Relaxed structures: P4mm BaTiO3(100) on I4/mmm Sr2TiO4(001)

1 cell of BaTiO3(100) on 1 of Sr2TiO4(001), with [001] along [010]; the film is strained by −2.4% and −3.9% in the plane and +5.0% along its normal. The learned potential PET-MAD placed the film on the substrate, for up to three pairs of terminations. DFT then relaxed up to 6 Å on each side of the interface, with the rest of the substrate held and the rest of the film rigid, and the same atoms of each slab alone.

The interface (5 Ba, 27 O, 6 Sr and 8 Ti atoms), relaxed in r2SCAN+rVV10:
46
Lattice="3.8813 0 0 0 3.8813 0 0 0 50.4" pbc="T T F"
O 3.874 3.88 6.728
Sr 1.946 1.946 6.894
Ti 0.002 0.004 8.668
O 1.937 0.001 8.682
O 3.878 1.942 8.68
Sr 1.942 1.944 10.526
O 3.876 0.001 10.681
O 1.941 1.941 12.994
Sr 0 0 13.153
O 1.941 0 14.984
O 0 1.941 14.984
Ti 1.941 1.941 14.984
Sr 0 0 16.815
O 1.941 1.941 16.973
O 0 3.877 19.269
Sr 1.943 1.938 19.456
O 0 1.936 21.25
Ti 0.007 3.879 21.233
O 1.941 3.877 21.25
Sr 1.943 1.936 23.242
O 0.002 3.876 23.194
O 0.003 1.935 25.116
O 1.943 3.876 25.116
Ti 0.004 3.876 25.189
O 0.003 3.875 27.149
Ba 1.945 1.934 27.221
O 0.003 1.936 29.231
O 1.944 3.877 29.231
Ti 0.007 3.869 29.304
O 0.001 3.879 31.204
Ba 1.952 1.921 31.372
O 1.928 0.041 33.36
O 3.868 1.966 33.359
Ti 0.028 3.827 33.54
O 0.001 3.879 35.377
Ba 1.952 1.921 35.545
O 1.928 0.041 37.533
O 3.868 1.966 37.532
Ti 0.028 3.827 37.714
Ba 1.952 1.919 39.634
O 0.006 3.868 39.597
O 0.009 1.926 41.706
O 1.949 3.866 41.706
Ti 0.003 3.863 41.77
Ba 1.948 1.924 43.667
O 0.006 3.865 43.661

The strained slab of P4mm BaTiO3(100) alone (5 Ba, 15 O and 5 Ti atoms), relaxed in r2SCAN+rVV10:
25
Lattice="3.8813 0 0 0 3.8813 0 0 0 32" pbc="T T F"
O 3.877 1.93 6.689
O 1.936 3.872 6.689
Ti 0.005 3.881 6.857
O 0.001 3.876 8.703
Ba 1.944 1.937 8.775
O 3.88 1.937 10.82
O 1.939 3.878 10.82
Ti 0.008 3.876 10.934
O 3.88 0.001 12.803
Ba 1.95 1.924 12.971
O 1.926 0.044 14.959
O 3.866 1.969 14.958
Ti 0.025 3.83 15.139
O 3.88 0.001 16.976
Ba 1.95 1.924 17.144
O 1.926 0.044 19.133
O 3.866 1.969 19.131
Ti 0.025 3.83 19.313
Ba 1.95 1.922 21.233
O 0.004 3.871 21.196
O 0.006 1.929 23.305
O 1.946 3.869 23.305
Ti 0.001 3.866 23.369
Ba 1.946 1.927 25.266
O 0.004 3.868 25.26
